Relaxed surfaces of TlInO2Br2 (P2/c)

Miller indices refer to the conventional cell with roughly a = 5.5 Å, b = 8.7 Å, c = 5.5 Å, beta = 95.9°. A slab's termination, or an adsorbate's site, needn't be the most stable one. Unless it was free, the lattice is the bulk crystal's, which may come from another functional.

A (010) slab (8 Br, 4 In, 8 O and 4 Tl atoms), relaxed in r2SCAN+rVV10:
24
Lattice="5.5279 0 0 0.5119 5.5088 0 0 0 29.0704" pbc="T T F"
Br 2.813 1.417 7.193
Br 0.463 4.092 7.193
Tl 4.146 0 9.08
In 1.638 2.754 9.222
O 5.608 1.433 9.855
O 3.196 4.076 9.855
O 2.843 1.434 10.523
O 0.433 4.075 10.523
In 4.402 2.754 11.154
Tl 1.382 0 11.297
Br 5.572 1.412 13.183
Br 3.232 4.097 13.183
Br 2.808 1.412 15.887
Br 0.468 4.097 15.887
Tl 4.146 0 17.773
In 1.638 2.754 17.917
O 5.607 1.434 18.548
O 3.197 4.075 18.548
O 2.844 1.433 19.216
O 0.432 4.076 19.216
In 4.402 2.754 19.848
Tl 1.382 0 19.991
Br 5.577 1.417 21.878
Br 3.227 4.092 21.878

A (010) slab (12 Br, 6 In, 12 O and 6 Tl atoms), relaxed in r2SCAN+rVV10 with the first 12 atoms held:
36
Lattice="5.5279 0 0 0.5119 5.5088 0 0 0 37.7523" pbc="T T F"
Br 2.807 1.411 15.882
Br 0.469 4.098 15.882
Tl 4.146 0 17.768
In 1.638 2.754 17.911
O 5.608 1.433 18.543
O 3.196 4.076 18.543
O 2.844 1.433 19.21
O 0.432 4.076 19.21
In 4.402 2.754 19.841
Tl 1.382 0 19.985
Br 5.571 1.411 21.87
Br 3.233 4.098 21.87
Br 2.813 1.417 7.193
Br 0.463 4.092 7.193
Tl 4.146 0 9.08
In 1.638 2.754 9.222
O 5.608 1.433 9.855
O 3.196 4.076 9.855
O 2.843 1.434 10.523
O 0.433 4.075 10.523
In 4.402 2.754 11.154
Tl 1.382 0 11.297
Br 5.572 1.412 13.183
Br 3.232 4.097 13.183
Br 2.808 1.412 24.569
Br 0.468 4.097 24.569
Tl 4.146 0 26.455
In 1.638 2.754 26.599
O 5.607 1.434 27.23
O 3.197 4.075 27.23
O 2.844 1.433 27.897
O 0.432 4.076 27.897
In 4.402 2.754 28.53
Tl 1.382 0 28.673
Br 5.577 1.417 30.56
Br 3.227 4.092 30.56
